Relaxed structures: GaAs0.3125Sb0.6875/AlAs0.4375Sb0.5625 on AlAs0.4375Sb0.5625(110)

Each layer is strained to the substrate's lattice, and an alloy is one quasirandom cell.

Bulk GaAs0.3125Sb0.6875, strained in its (110) plane (5 As, 16 Ga and 11 Sb atoms), relaxed in r2SCAN+rVV10:
32
Lattice="8.4089 0 0 0 11.892 0 0 0 8.4615" pbc="T T T"
Ga 4.218 0.024 1.059
As 2.1 4.462 1.1
As 6.312 4.456 1.087
Ga 8.405 5.798 1.067
Sb 2.1 10.398 1.093
Sb 6.31 10.4 1.095
Ga 8.393 0.087 1.169
Ga 4.215 5.852 1.154
Ga 2.007 2.98 3.084
Sb 4.213 1.56 3.155
As 8.39 1.57 3.151
Ga 6.388 3.052 3.165
As 4.226 7.338 3.157
Sb 8.397 7.358 3.163
Ga 2.207 8.786 3.174
Ga 6.209 8.809 3.158
Ga 0.002 0.113 5.168
Ga 4.297 5.918 5.184
Sb 6.307 10.408 5.249
Ga 4.201 0.054 5.285
Sb 2.099 4.454 5.265
As 6.305 4.452 5.256
Ga 8.309 5.866 5.288
Sb 2.101 10.403 5.25
Sb 4.219 1.562 7.422
Sb 8.397 1.556 7.417
Ga 6.3 3.147 7.407
Sb 4.224 7.36 7.412
Sb 8.393 7.356 7.421
Ga 2.092 8.899 7.4
Ga 6.321 8.928 7.415
Ga 2.112 3.083 7.511

Bulk AlAs0.4375Sb0.5625, strained in its (110) plane (16 Al, 7 As and 9 Sb atoms), relaxed in r2SCAN+rVV10:
32
Lattice="8.4089 0 0 0 11.892 0 0 0 8.4102" pbc="T T T"
As 2.082 4.492 1.121
Sb 6.319 4.489 1.105
As 2.085 10.374 1.099
As 6.329 10.381 1.121
Al 4.202 11.692 1.08
Al 0.111 5.976 1.16
Al 4.087 5.954 1.174
Al 0.011 11.781 1.157
Al 2.005 2.946 3.046
Al 6.306 8.822 3.049
As 0.05 1.417 3.112
Sb 4.175 1.439 3.122
Al 6.424 2.826 3.146
As 0.032 7.503 3.108
As 4.169 7.502 3.108
Al 2.099 8.921 3.137
Al 0.005 6.092 5.136
Al 4.2 6.067 5.123
Al 0.118 11.885 5.138
Sb 2.087 4.483 5.213
Sb 6.324 4.489 5.194
As 2.075 10.363 5.197
Sb 6.323 10.379 5.215
Al 4.076 11.798 5.24
Sb 0.039 1.428 7.387
Sb 4.163 1.429 7.4
Al 6.309 2.971 7.357
Sb 0.033 7.476 7.391
Sb 4.168 7.48 7.39
Al 2.083 9.107 7.359
Al 2.096 3.088 7.49
Al 6.321 9.007 7.489

A superlattice of the two layers (32 Al, 24 As, 32 Ga and 40 Sb atoms), relaxed in r2SCAN:
128
Lattice="8.4089 0 0 0 11.892 0 0 0 33.7434" pbc="T T T"
Ga 0.004 5.808 1.048
Ga 4.208 0.047 1.088
As 2.103 4.465 1.121
As 6.309 4.462 1.141
Sb 2.102 10.416 1.086
Sb 6.306 10.422 1.097
Ga 8.404 0.092 1.217
Ga 4.205 5.868 1.162
Ga 2.008 2.993 3.116
Sb 4.217 1.58 3.18
As 8.385 1.589 3.181
Ga 6.386 3.079 3.219
As 4.23 7.345 3.169
Sb 8.39 7.366 3.153
Ga 2.208 8.785 3.158
Ga 6.206 8.83 3.165
Ga 0.002 0.12 5.185
Ga 4.296 5.933 5.205
Sb 2.1 10.406 5.245
Ga 4.198 0.062 5.302
Sb 2.098 4.471 5.292
As 6.307 4.474 5.293
Ga 8.311 5.888 5.296
Sb 6.307 10.416 5.271
Sb 4.217 1.567 7.44
Sb 8.399 1.557 7.435
Ga 6.302 3.15 7.423
Sb 4.222 7.383 7.429
Sb 8.393 7.376 7.437
Ga 2.089 8.921 7.415
Ga 6.321 8.947 7.449
Ga 2.109 3.09 7.534
Ga 4.216 0.032 9.544
As 6.313 4.475 9.542
Ga 8.405 5.816 9.548
As 2.1 4.48 9.577
Ga 4.217 5.867 9.626
Sb 2.099 10.402 9.588
Sb 6.309 10.406 9.607
Ga 8.394 0.097 9.65
Sb 4.214 1.587 11.624
As 8.39 1.595 11.614
Ga 2.009 3.009 11.565
Ga 6.389 3.08 11.607
As 4.228 7.337 11.642
Sb 8.396 7.353 11.666
Ga 2.208 8.781 11.676
Ga 6.209 8.812 11.682
Ga 0.01 0.113 13.605
Ga 4.194 0.073 13.741
As 6.306 4.464 13.695
Ga 4.292 5.941 13.685
Sb 2.104 10.418 13.737
Sb 2.102 4.456 13.774
Ga 8.315 5.886 13.818
Sb 6.305 10.427 13.769
Ga 6.304 3.063 15.749
Sb 4.213 1.481 15.931
Sb 8.403 1.477 15.874
Sb 4.209 7.437 15.894
Sb 8.404 7.436 15.939
Ga 2.105 3.04 15.995
Ga 2.089 8.994 15.953
Ga 6.32 9.005 15.996
As 2.079 4.481 18.029
Sb 6.323 4.475 17.979
As 2.085 10.362 18.029
As 6.33 10.363 18.041
Al 4.212 11.674 17.978
Al 0.001 11.772 18.039
Al 4.094 5.93 18.096
Al 0.105 5.959 18.115
Al 2.005 2.935 19.948
As 0.056 1.397 20.008
Sb 4.17 1.419 20.023
Al 6.426 2.796 20.017
As 0.036 7.5 20.043
As 4.167 7.494 20.019
Al 6.307 8.811 19.967
Al 2.1 8.922 20.067
Al 0.006 6.074 22.049
Al 4.2 6.051 22.024
Al 0.117 11.875 22.045
Sb 2.088 4.469 22.117
Sb 6.324 4.469 22.074
As 2.075 10.359 22.12
Sb 6.321 10.374 22.122
Al 4.075 11.791 22.149
Sb 0.037 1.426 24.292
Sb 4.164 1.428 24.304
Al 6.308 2.971 24.263
Sb 0.032 7.458 24.296
Sb 4.172 7.46 24.293
Al 2.085 9.085 24.265
Al 2.096 3.081 24.395
Al 6.321 8.99 24.383
As 2.083 4.478 26.438
Sb 6.318 4.466 26.448
As 2.086 10.371 26.396
As 6.328 10.376 26.409
Al 4.203 11.687 26.388
Al 4.089 5.94 26.492
Al 0.108 5.959 26.47
Al 0.009 11.774 26.468
Al 6.306 8.821 28.328
As 0.05 1.393 28.441
Sb 4.175 1.413 28.444
Al 2.005 2.921 28.357
As 0.032 7.506 28.396
As 4.169 7.498 28.418
Al 2.1 8.923 28.424
Al 6.424 2.802 28.503
Al 4.202 6.033 30.412
Al 0.002 6.068 30.395
Sb 2.081 4.473 30.501
As 2.073 10.356 30.488
Sb 6.324 10.368 30.49
Al 0.11 11.887 30.493
Sb 6.328 4.473 30.555
Al 4.084 11.789 30.578
Al 2.086 9.011 32.577
Sb 0.02 1.506 32.724
Sb 4.185 1.518 32.682
Sb 0.027 7.384 32.67
Sb 4.178 7.392 32.704
Al 6.322 8.911 32.687
Al 2.102 3.117 32.802
Al 6.307 3.078 32.826
